Relaxed structures from a DFT study of Hf(NMe2)4 adsorbed on fluorinated rutile TiO2(110), with 5.2 terminal F and 5.2 bridging F per nm²

They can include metastable forms and reference structures, such as a clean host or a free molecule. Learned potentials proposed many of the starting structures, and made any amorphous part.

A slab (C8F12H36HfN4O72Ti36, net moment 3 μB), relaxed in r2SCAN+rVV10 with the first 54 atoms held:
169
Lattice="10.9719 0 0 3.3121 10.4601 0 0 0 35" pbc="T T F"
H 0.694 0.504 5
H 3.074 2.247 5
H 5.455 3.991 5
H 7.835 5.734 5
H 10.216 7.477 5
H 12.597 9.221 5
H 6.2 1.511 5.433
O 2.484 1.582 5.391
O 4.865 3.325 5.391
H 8.581 3.255 5.433
H 10.962 4.998 5.433
O 7.245 5.068 5.391
H 2.371 6.741 5.433
O 9.626 6.812 5.391
H 4.751 8.485 5.433
O 12.007 8.555 5.391
H 7.132 10.228 5.433
O 3.415 10.299 5.391
O 6.676 0.872 6.001
O 9.057 2.615 6.001
O 11.438 4.358 6.001
O 2.846 6.102 6.001
O 5.227 7.845 6.001
O 7.608 9.588 6.001
Ti 0 0 7.27
Ti 5.486 0 7.27
O 9.032 0.152 7.27
O 4.321 1.591 7.27
Ti 2.381 1.743 7.27
Ti 7.867 1.743 7.27
O 11.413 1.895 7.27
O 6.701 3.335 7.27
Ti 4.761 3.487 7.27
Ti 10.247 3.487 7.27
O 2.821 3.639 7.27
O 9.082 5.078 7.27
Ti 1.656 5.23 7.27
Ti 7.142 5.23 7.27
O 5.202 5.382 7.27
O 11.463 6.821 7.27
Ti 4.037 6.973 7.27
Ti 9.523 6.973 7.27
O 7.583 7.125 7.27
O 2.871 8.565 7.27
Ti 6.417 8.717 7.27
Ti 11.903 8.717 7.27
O 9.963 8.869 7.27
O 5.252 10.308 7.27
O 6.676 0.872 8.538
O 9.057 2.615 8.538
O 11.438 4.358 8.538
O 2.846 6.102 8.538
O 5.227 7.845 8.538
O 7.608 9.588 8.538
O 2.4 1.733 9.31
O 4.783 3.477 9.316
O 7.162 5.22 9.325
O 9.542 6.963 9.325
O 11.921 8.706 9.317
O 3.333 10.447 9.31
O 8.625 0.719 10.539
Ti 1.21 0.863 10.463
Ti 6.69 0.861 10.476
O 11.007 2.46 10.543
Ti 9.068 2.603 10.472
Ti 3.658 2.656 10.543
O 2.413 4.204 10.54
Ti 11.452 4.347 10.47
O 4.792 5.949 10.542
Ti 2.86 6.091 10.467
Ti 8.352 6.094 10.54
O 7.175 7.697 10.546
Ti 5.24 7.836 10.47
O 9.556 9.438 10.547
Ti 13.045 9.53 10.543
Ti 7.624 9.581 10.471
O 4.758 1.006 10.552
O 7.138 2.747 10.56
Ti 6.003 4.375 10.649
O 9.52 4.487 10.559
O 11.902 6.234 10.556
O 3.309 7.98 10.553
O 5.687 9.724 10.556
Ti 10.701 7.811 10.651
O 0.013 0.005 11.855
O 2.397 1.726 11.855
O 4.768 3.477 11.862
O 7.153 5.224 11.866
O 9.542 6.966 11.866
O 11.927 8.714 11.862
O 6.696 0.857 12.539
O 9.063 2.592 12.527
O 11.458 4.353 12.518
O 2.865 6.086 12.525
O 5.244 7.82 12.516
O 7.641 9.582 12.526
Ti 2.408 1.737 13.694
Ti 7.869 1.742 13.729
Ti 10.266 3.46 13.686
Ti 12.629 5.239 13.702
Ti 4.069 6.939 13.7
Ti 6.434 8.718 13.681
Ti 3.321 10.443 13.694
Ti 8.832 10.437 13.728
O 4.351 1.555 13.848
O 11.424 1.922 13.807
O 9.11 5.036 13.828
O 5.189 5.391 13.832
O 11.511 6.788 13.827
O 7.591 7.144 13.832
O 5.277 10.255 13.795
O 9.039 0.164 13.857
O 6.731 3.293 13.853
O 2.804 3.631 13.863
Ti 7.169 5.225 13.937
Ti 9.531 6.955 13.938
O 2.924 8.546 13.856
O 9.97 8.886 13.859
Ti 4.768 3.467 13.959
Ti 11.932 8.712 13.96
F 11.435 4.358 15.031
F 5.265 7.824 15.027
F 6.693 0.86 15.076
F 9.097 2.6 15.06
F 2.864 6.09 15.053
F 7.601 9.58 15.057
F 0.081 0.157 15.734
F 2.352 1.541 15.73
F 4.747 3.486 15.745
F 7.139 5.249 15.721
F 9.565 6.927 15.721
F 11.959 8.686 15.746
H 2.614 3.671 16.962
H 3.138 8.47 16.959
H 9.105 0.71 17.126
H 4.311 0.954 17.092
H 6.555 7.68 17.132
H 10.168 4.453 17.153
H 12.386 4.982 17.178
H 4.336 7.155 17.171
Hf 1.224 0.84 17.353
N 11.662 3.034 17.502
C 1.754 4.009 17.54
C 3.999 8.129 17.534
N 5.066 9.102 17.493
H 9.585 2.872 17.727
H 7.144 9.255 17.717
C 10.38 3.606 17.816
C 6.347 8.524 17.802
C 4.217 1.298 18.122
C 9.212 0.368 18.155
H 4.62 2.32 18.157
H 12.126 9.805 18.197
N 10.6 0.398 18.579
N 2.835 1.273 18.563
H 2.08 4.141 18.583
H 3.676 7.997 18.578
H 4.852 0.669 18.763
H 8.583 0.995 18.803
H 10.39 4.004 18.842
H 6.337 8.117 18.825
C 2.717 1.749 19.923
C 14.049 10.378 19.936
H 3.217 2.722 20.039
H 13.554 9.403 20.055
H 1.671 1.877 20.212
H 4.127 10.253 20.211
H 3.19 1.062 20.64
H 10.27 0.601 20.662

A slab (C8F12H36HfN4O72Ti36, net moment 4 μB), relaxed in r2SCAN+rVV10 with the first 54 atoms held:
169
Lattice="10.9719 0 0 3.3121 10.4601 0 0 0 35" pbc="T T F"
H 0.694 0.504 5
H 3.074 2.247 5
H 5.455 3.991 5
H 7.835 5.734 5
H 10.216 7.477 5
H 12.597 9.221 5
H 6.2 1.511 5.433
O 2.484 1.582 5.391
O 4.865 3.325 5.391
H 8.581 3.255 5.433
H 10.962 4.998 5.433
O 7.245 5.068 5.391
H 2.371 6.741 5.433
O 9.626 6.812 5.391
H 4.751 8.485 5.433
O 12.007 8.555 5.391
H 7.132 10.228 5.433
O 3.415 10.299 5.391
O 6.676 0.872 6.001
O 9.057 2.615 6.001
O 11.438 4.358 6.001
O 2.846 6.102 6.001
O 5.227 7.845 6.001
O 7.608 9.588 6.001
Ti 0 0 7.27
Ti 5.486 0 7.27
O 9.032 0.152 7.27
O 4.321 1.591 7.27
Ti 2.381 1.743 7.27
Ti 7.867 1.743 7.27
O 11.413 1.895 7.27
O 6.701 3.335 7.27
Ti 4.761 3.487 7.27
Ti 10.247 3.487 7.27
O 2.821 3.639 7.27
O 9.082 5.078 7.27
Ti 1.656 5.23 7.27
Ti 7.142 5.23 7.27
O 5.202 5.382 7.27
O 11.463 6.821 7.27
Ti 4.037 6.973 7.27
Ti 9.523 6.973 7.27
O 7.583 7.125 7.27
O 2.871 8.565 7.27
Ti 6.417 8.717 7.27
Ti 11.903 8.717 7.27
O 9.963 8.869 7.27
O 5.252 10.308 7.27
O 6.676 0.872 8.538
O 9.057 2.615 8.538
O 11.438 4.358 8.538
O 2.846 6.102 8.538
O 5.227 7.845 8.538
O 7.608 9.588 8.538
O 2.401 1.732 9.309
O 4.782 3.479 9.313
O 7.162 5.221 9.321
O 9.542 6.964 9.321
O 11.923 8.706 9.314
O 3.331 10.451 9.309
O 8.627 0.72 10.54
Ti 1.211 0.863 10.465
Ti 6.69 0.863 10.459
O 11.009 2.46 10.541
Ti 9.074 2.603 10.462
Ti 3.658 2.658 10.542
O 2.415 4.205 10.539
Ti 11.456 4.351 10.464
O 4.793 5.95 10.548
Ti 2.861 6.094 10.47
Ti 8.353 6.093 10.545
O 7.171 7.695 10.546
Ti 5.239 7.833 10.465
O 9.556 9.439 10.543
Ti 13.046 9.531 10.542
Ti 7.621 9.581 10.461
O 4.755 1.007 10.552
O 7.139 2.748 10.555
Ti 6.008 4.374 10.643
O 9.523 4.491 10.558
O 11.901 6.236 10.56
Ti 10.696 7.814 10.644
O 3.308 7.981 10.552
O 5.686 9.726 10.553
O 2.385 1.742 11.858
O 4.771 3.474 11.859
O 7.157 5.223 11.862
O 9.538 6.971 11.862
O 11.924 8.719 11.859
O 3.338 10.451 11.859
O 6.696 0.859 12.521
O 9.074 2.601 12.517
O 11.47 4.35 12.527
O 2.865 6.089 12.538
O 5.232 7.827 12.526
O 7.629 9.577 12.515
Ti 2.405 1.74 13.696
Ti 7.869 1.754 13.696
Ti 10.276 3.474 13.683
Ti 1.668 5.238 13.728
Ti 4.058 6.946 13.73
Ti 6.425 8.706 13.681
Ti 3.325 10.443 13.697
Ti 8.83 10.431 13.694
O 11.4 1.901 13.825
O 6.736 3.292 13.816
O 9.126 5.047 13.826
O 11.503 6.79 13.849
O 7.574 7.136 13.831
O 9.965 8.892 13.82
O 5.302 10.282 13.817
O 9.056 0.177 13.86
O 4.334 1.546 13.852
Ti 4.769 3.47 13.943
O 2.823 3.647 13.857
Ti 7.168 5.225 13.938
O 5.197 5.393 13.855
Ti 9.534 6.958 13.938
O 2.906 8.536 13.853
Ti 11.929 8.718 13.944
F 6.693 0.862 15.049
F 9.067 2.622 15.032
F 7.632 9.563 15.029
F 11.45 4.329 15.057
F 2.863 6.092 15.075
F 5.249 7.856 15.057
F 4.814 3.428 15.733
F 7.189 5.186 15.72
F 9.514 6.993 15.721
F 11.891 8.749 15.734
F 2.247 1.742 15.762
F 3.498 10.429 15.762
H 8.984 0.401 16.918
H 4.434 1.313 16.909
H 9.361 3.84 17.075
H 7.394 8.332 17.072
Hf 1.225 0.847 17.343
H 8.135 1.93 17.287
H 3.239 3.244 17.329
H 13.496 8.905 17.307
H 8.605 10.248 17.273
C 4.452 0.429 17.549
N 10.233 1.985 17.482
N 6.508 10.181 17.479
C 8.973 1.284 17.558
H 11.065 3.9 17.608
H 5.691 8.26 17.606
C 10.111 3.395 17.737
C 6.641 8.772 17.735
C 2.853 3.339 18.341
C 2.909 8.804 18.319
H 2.381 4.329 18.436
H 3.383 7.815 18.408
H 4.605 0.773 18.582
H 8.824 0.94 18.592
N 3.85 9.861 18.647
N 1.91 2.282 18.661
H 9.755 3.555 18.766
H 6.999 8.616 18.763
H 3.708 3.327 19.035
H 13.026 8.81 19.012
C 1.337 2.502 19.973
H 4.834 8.622 20.041
C 4.418 9.637 19.96
H 11.892 3.517 20.055
H 11.509 1.79 20.183
H 5.219 10.347 20.174
H 3.656 9.732 20.748
H 2.096 2.407 20.763

A slab (C8F12H36HfN4O72Ti36, net moment 2 μB), relaxed in r2SCAN+rVV10 with the first 54 atoms held:
169
Lattice="10.9719 0 0 3.3121 10.4601 0 0 0 35" pbc="T T F"
H 0.694 0.504 5
H 3.074 2.247 5
H 5.455 3.991 5
H 7.835 5.734 5
H 10.216 7.477 5
H 12.597 9.221 5
H 6.2 1.511 5.433
O 2.484 1.582 5.391
O 4.865 3.325 5.391
H 8.581 3.255 5.433
H 10.962 4.998 5.433
O 7.245 5.068 5.391
H 2.371 6.741 5.433
O 9.626 6.812 5.391
H 4.751 8.485 5.433
O 12.007 8.555 5.391
H 7.132 10.228 5.433
O 3.415 10.299 5.391
O 6.676 0.872 6.001
O 9.057 2.615 6.001
O 11.438 4.358 6.001
O 2.846 6.102 6.001
O 5.227 7.845 6.001
O 7.608 9.588 6.001
Ti 0 0 7.27
Ti 5.486 0 7.27
O 9.032 0.152 7.27
O 4.321 1.591 7.27
Ti 2.381 1.743 7.27
Ti 7.867 1.743 7.27
O 11.413 1.895 7.27
O 6.701 3.335 7.27
Ti 4.761 3.487 7.27
Ti 10.247 3.487 7.27
O 2.821 3.639 7.27
O 9.082 5.078 7.27
Ti 1.656 5.23 7.27
Ti 7.142 5.23 7.27
O 5.202 5.382 7.27
O 11.463 6.821 7.27
Ti 4.037 6.973 7.27
Ti 9.523 6.973 7.27
O 7.583 7.125 7.27
O 2.871 8.565 7.27
Ti 6.417 8.717 7.27
Ti 11.903 8.717 7.27
O 9.963 8.869 7.27
O 5.252 10.308 7.27
O 6.676 0.872 8.538
O 9.057 2.615 8.538
O 11.438 4.358 8.538
O 2.846 6.102 8.538
O 5.227 7.845 8.538
O 7.608 9.588 8.538
O 2.405 1.726 9.308
O 4.786 3.47 9.314
O 7.157 5.22 9.299
O 9.539 6.966 9.301
O 11.923 8.72 9.297
O 3.338 10.445 9.31
Ti 9.082 2.61 10.445
Ti 5.235 7.836 10.44
Ti 6.679 0.855 10.54
O 11.007 2.465 10.521
Ti 3.586 2.62 10.544
O 2.413 4.205 10.53
Ti 11.446 4.354 10.462
O 9.522 4.501 10.534
O 4.791 5.943 10.522
Ti 2.868 6.09 10.455
Ti 8.315 6.078 10.478
O 11.894 6.234 10.537
Ti 10.792 7.862 10.509
O 3.305 7.976 10.533
O 9.558 9.435 10.534
Ti 7.649 9.588 10.54
O 8.623 0.723 10.564
Ti 1.236 0.877 10.594
O 4.76 1.001 10.557
O 7.14 2.744 10.576
Ti 5.952 4.327 10.638
O 7.18 7.701 10.558
Ti 13.159 9.616 10.586
O 5.701 9.72 10.593
O 0.007 0.01 11.837
O 7.168 5.225 11.826
O 9.534 6.996 11.843
O 11.909 8.685 11.837
O 2.405 1.739 11.852
O 4.774 3.465 11.857
O 9.129 2.65 12.484
O 11.46 4.332 12.518
O 2.848 6.073 12.507
O 5.193 7.777 12.453
O 6.662 0.82 12.573
O 7.697 9.61 12.615
Ti 7.892 1.705 13.517
Ti 6.431 8.693 13.494
O 6.747 3.333 13.749
Ti 10.314 3.413 13.739
Ti 1.696 5.17 13.676
Ti 4.077 6.894 13.702
Ti 9.553 6.915 13.661
O 7.563 7.123 13.731
O 2.929 8.54 13.741
O 9.032 0.14 13.805
O 11.41 1.907 13.805
O 2.843 3.632 13.808
O 9.138 5.089 13.842
O 5.198 5.388 13.801
O 11.452 6.762 13.788
Ti 12.01 8.667 13.846
O 5.273 10.272 13.755
Ti 2.458 1.697 13.889
Ti 4.829 3.417 13.922
Ti 7.175 5.226 13.858
O 9.981 8.936 13.938
Ti 3.349 10.435 13.906
O 4.373 1.521 13.978
Ti 8.893 10.336 14.28
F 5.212 7.843 14.933
F 6.844 1.129 15.036
F 9.077 2.628 14.994
F 11.473 4.341 15.05
F 2.847 6.098 15.025
F 7.349 9.335 15.119
F 12.116 8.471 15.627
F 2.295 1.713 15.675
F 4.823 3.567 15.7
F 7.172 5.284 15.667
F 9.327 7.221 15.705
F 3.321 10.427 15.684
H 4.046 0.866 16.624
N 9.062 10.029 16.604
H 7.71 0.41 16.79
H 5.591 1.666 16.92
H 9.476 4.343 17.007
H 10.502 5.779 17.011
H 4.315 7.127 17
H 4.917 9.476 17.029
C 5.019 0.752 17.098
H 5.58 5.902 17.149
H 10.926 9.145 17.077
Hf 8.157 8.016 17.194
C 10.396 10.083 17.214
C 9.79 5.211 17.605
C 5.195 6.826 17.575
N 6.201 7.872 17.566
C 5.604 9.175 17.827
N 8.626 5.99 17.935
H 6.366 9.959 17.91
H 4.874 0.67 18.186
H 10.291 10.292 18.283
H 7.391 4.419 18.507
H 10.278 4.825 18.509
H 4.856 6.632 18.604
H 10.794 7.737 18.731
H 5.051 9.171 18.777
C 7.809 5.344 18.926
H 6.991 5.988 19.238
N 8.807 8.318 19.153
C 10.151 7.981 19.577
H 8.41 5.063 19.802
H 6.946 8.802 20.001
H 10.618 8.811 20.124
H 10.139 7.111 20.251
C 7.964 8.558 20.301
H 8.358 9.388 20.906
H 7.927 7.676 20.959

A slab (C8F12H36HfN4O72Ti36, net moment 2 μB), relaxed in r2SCAN+rVV10 with the first 54 atoms held:
169
Lattice="10.9719 0 0 3.3121 10.4601 0 0 0 35" pbc="T T F"
H 0.694 0.504 5
H 3.074 2.247 5
H 5.455 3.991 5
H 7.835 5.734 5
H 10.216 7.477 5
H 12.597 9.221 5
H 6.2 1.511 5.433
O 2.484 1.582 5.391
O 4.865 3.325 5.391
H 8.581 3.255 5.433
H 10.962 4.998 5.433
O 7.245 5.068 5.391
H 2.371 6.741 5.433
O 9.626 6.812 5.391
H 4.751 8.485 5.433
O 12.007 8.555 5.391
H 7.132 10.228 5.433
O 3.415 10.299 5.391
O 6.676 0.872 6.001
O 9.057 2.615 6.001
O 11.438 4.358 6.001
O 2.846 6.102 6.001
O 5.227 7.845 6.001
O 7.608 9.588 6.001
Ti 0 0 7.27
Ti 5.486 0 7.27
O 9.032 0.152 7.27
O 4.321 1.591 7.27
Ti 2.381 1.743 7.27
Ti 7.867 1.743 7.27
O 11.413 1.895 7.27
O 6.701 3.335 7.27
Ti 4.761 3.487 7.27
Ti 10.247 3.487 7.27
O 2.821 3.639 7.27
O 9.082 5.078 7.27
Ti 1.656 5.23 7.27
Ti 7.142 5.23 7.27
O 5.202 5.382 7.27
O 11.463 6.821 7.27
Ti 4.037 6.973 7.27
Ti 9.523 6.973 7.27
O 7.583 7.125 7.27
O 2.871 8.565 7.27
Ti 6.417 8.717 7.27
Ti 11.903 8.717 7.27
O 9.963 8.869 7.27
O 5.252 10.308 7.27
O 6.676 0.872 8.538
O 9.057 2.615 8.538
O 11.438 4.358 8.538
O 2.846 6.102 8.538
O 5.227 7.845 8.538
O 7.608 9.588 8.538
O 2.404 1.731 9.306
O 4.785 3.478 9.308
O 7.164 5.219 9.314
O 9.543 6.963 9.321
O 11.923 8.706 9.322
O 3.329 10.447 9.311
O 8.625 0.722 10.545
Ti 1.138 0.809 10.535
Ti 6.69 0.863 10.461
O 11.008 2.462 10.534
Ti 3.595 2.606 10.457
Ti 9.072 2.605 10.465
O 2.419 4.201 10.538
Ti 11.453 4.344 10.468
Ti 6.042 4.402 10.543
O 4.794 5.945 10.538
Ti 2.86 6.089 10.468
O 7.173 7.693 10.542
Ti 5.238 7.832 10.465
Ti 10.737 7.84 10.541
O 9.554 9.44 10.543
Ti 7.619 9.575 10.461
O 4.755 1.01 10.555
O 7.138 2.751 10.556
O 9.521 4.492 10.563
Ti 8.393 6.123 10.643
O 11.902 6.232 10.561
O 3.308 7.977 10.562
O 5.688 9.724 10.554
Ti 13.081 9.556 10.655
O 2.395 1.752 11.848
O 0.019 0.002 11.854
O 4.771 3.475 11.862
O 7.147 5.228 11.86
O 9.537 6.97 11.863
O 11.917 8.711 11.865
O 6.705 0.86 12.518
O 9.09 2.601 12.529
O 11.465 4.331 12.533
O 2.872 6.078 12.53
O 5.242 7.818 12.529
O 7.622 9.562 12.515
Ti 2.387 1.72 13.67
Ti 7.911 1.714 13.698
Ti 4.798 3.463 13.699
Ti 10.255 3.496 13.727
Ti 1.684 5.201 13.712
Ti 4.039 6.973 13.718
Ti 6.441 8.678 13.706
Ti 8.808 10.45 13.671
O 9.037 0.17 13.839
O 4.352 1.54 13.786
O 6.741 3.303 13.829
O 9.119 5.037 13.835
O 11.499 6.781 13.834
O 7.577 7.143 13.829
O 2.915 8.528 13.836
O 9.962 8.887 13.841
O 5.29 10.283 13.832
O 11.431 1.908 13.863
O 2.839 3.643 13.869
Ti 7.145 5.212 13.932
O 5.186 5.365 13.879
Ti 9.549 6.968 13.941
Ti 11.918 8.693 13.94
Ti 3.342 10.458 13.971
F 6.678 0.884 15.039
F 7.606 9.603 15.036
F 9.066 2.601 15.062
F 11.461 4.345 15.063
F 2.849 6.095 15.052
F 5.247 7.835 15.059
F 7.163 5.247 15.723
F 9.529 6.976 15.723
F 11.917 8.716 15.723
F 3.343 10.446 15.748
F 2.518 1.732 15.756
F 4.841 3.216 15.789
H 9.744 9.807 16.647
H 6.832 1.716 17.318
Hf 3.585 2.483 17.291
H 6.666 4.029 17.328
H 4.528 5.447 17.293
H 8.291 9.018 17.261
H 5.912 10.172 17.323
H 11.972 5.237 17.414
H 3.015 6.337 17.383
C 9.093 9.707 17.509
N 2.837 4.278 17.784
C 3.587 5.525 17.841
N 5.209 0.559 17.88
H 11.831 3.571 17.984
C 1.43 4.495 18.095
C 6.247 1.52 18.218
H 4.389 10.311 18.182
C 2.159 -0.001 18.281
H 9.684 9.296 18.335
C 6.487 3.901 18.392
N 2.474 1.382 18.619
N 5.567 2.768 18.621
H 4.639 0.401 18.708
H 6.047 4.811 18.792
H 7.437 3.713 18.905
H 3.803 5.819 18.88
H 6.928 1.175 19.015
H 12.27 4.864 19.123
H 5.836 9.758 19.05
H 0.748 1.669 19.804
C 1.843 1.761 19.862
C 5.206 2.732 20.052
H 2.08 2.794 20.12
H 4.611 1.847 20.276
H 4.607 3.611 20.286
H 2.169 1.118 20.696
H 6.111 2.733 20.671

A slab (F12H12O72Ti36), relaxed in r2SCAN+rVV10 with the first 54 atoms held:
132
Lattice="10.9719 0 0 3.3121 10.4601 0 0 0 28" pbc="T T F"
H 0.694 0.504 5
H 3.074 2.247 5
H 5.455 3.991 5
H 7.835 5.734 5
H 10.216 7.477 5
H 12.597 9.221 5
H 6.2 1.511 5.433
O 2.484 1.582 5.391
O 4.865 3.325 5.391
H 8.581 3.255 5.433
H 10.962 4.998 5.433
O 7.245 5.068 5.391
H 2.371 6.741 5.433
O 9.626 6.812 5.391
H 4.751 8.485 5.433
O 12.007 8.555 5.391
H 7.132 10.228 5.433
O 3.415 10.299 5.391
O 6.676 0.872 6.001
O 9.057 2.615 6.001
O 11.438 4.358 6.001
O 2.846 6.102 6.001
O 5.227 7.845 6.001
O 7.608 9.588 6.001
Ti 0 0 7.27
Ti 5.486 0 7.27
O 9.032 0.152 7.27
O 4.321 1.591 7.27
Ti 2.381 1.743 7.27
Ti 7.867 1.743 7.27
O 11.413 1.895 7.27
O 6.701 3.335 7.27
Ti 4.761 3.487 7.27
Ti 10.247 3.487 7.27
O 2.821 3.639 7.27
O 9.082 5.078 7.27
Ti 1.656 5.23 7.27
Ti 7.142 5.23 7.27
O 5.202 5.382 7.27
O 11.463 6.821 7.27
Ti 4.037 6.973 7.27
Ti 9.523 6.973 7.27
O 7.583 7.125 7.27
O 2.871 8.565 7.27
Ti 6.417 8.717 7.27
Ti 11.903 8.717 7.27
O 9.963 8.869 7.27
O 5.252 10.308 7.27
O 6.676 0.872 8.538
O 9.057 2.615 8.538
O 11.438 4.358 8.538
O 2.846 6.102 8.538
O 5.227 7.845 8.538
O 7.608 9.588 8.538
O 2.406 1.735 9.278
O 4.785 3.478 9.279
O 7.168 5.222 9.278
O 9.547 6.965 9.279
O 11.929 8.71 9.278
O 3.336 10.451 9.28
O 8.619 0.724 10.531
Ti 6.68 0.854 10.497
O 4.761 0.998 10.545
O 11 2.467 10.53
Ti 9.061 2.597 10.497
O 7.141 2.741 10.543
O 2.409 4.21 10.53
Ti 11.442 4.34 10.496
O 9.522 4.484 10.544
O 4.788 5.954 10.53
Ti 2.85 6.085 10.497
O 11.903 6.228 10.543
O 7.17 7.697 10.53
Ti 5.231 7.828 10.497
O 3.312 7.972 10.544
O 9.55 9.44 10.53
Ti 7.612 9.57 10.496
O 5.692 9.714 10.544
Ti 1.157 0.824 10.581
Ti 3.538 2.568 10.566
Ti 5.918 4.311 10.581
Ti 8.3 6.054 10.565
Ti 10.68 7.798 10.581
Ti 13.06 9.542 10.565
O 2.395 1.735 11.819
O 4.776 3.48 11.82
O 7.155 5.223 11.818
O 9.539 6.966 11.82
O 11.917 8.71 11.818
O 3.327 10.455 11.821
O 6.695 0.856 12.523
O 9.075 2.599 12.523
O 11.456 4.343 12.523
O 2.865 6.087 12.523
O 5.245 7.829 12.523
O 7.626 9.573 12.523
Ti 7.875 1.739 13.715
Ti 10.273 3.46 13.714
Ti 1.659 5.234 13.715
Ti 4.064 6.944 13.715
Ti 6.421 8.719 13.714
Ti 8.819 10.44 13.715
O 9.03 0.166 13.796
O 4.358 1.552 13.789
O 11.408 1.915 13.791
O 6.741 3.292 13.785
O 2.82 3.652 13.797
O 9.117 5.039 13.79
O 5.196 5.4 13.79
O 11.504 6.778 13.784
O 7.582 7.139 13.796
O 2.908 8.527 13.791
O 9.958 8.886 13.792
O 5.292 10.264 13.784
Ti 2.399 1.74 13.903
Ti 4.769 3.469 13.905
Ti 7.168 5.217 13.904
Ti 9.523 6.96 13.906
Ti 11.922 8.706 13.904
Ti 3.319 10.435 13.905
F 6.692 0.86 15.023
F 9.073 2.603 15.022
F 11.452 4.348 15.022
F 2.862 6.09 15.023
F 5.244 7.832 15.022
F 7.622 9.577 15.022
F 2.397 1.717 15.658
F 4.79 3.476 15.66
F 7.152 5.212 15.658
F 9.555 6.959 15.66
F 11.918 8.697 15.658
F 3.341 10.455 15.659
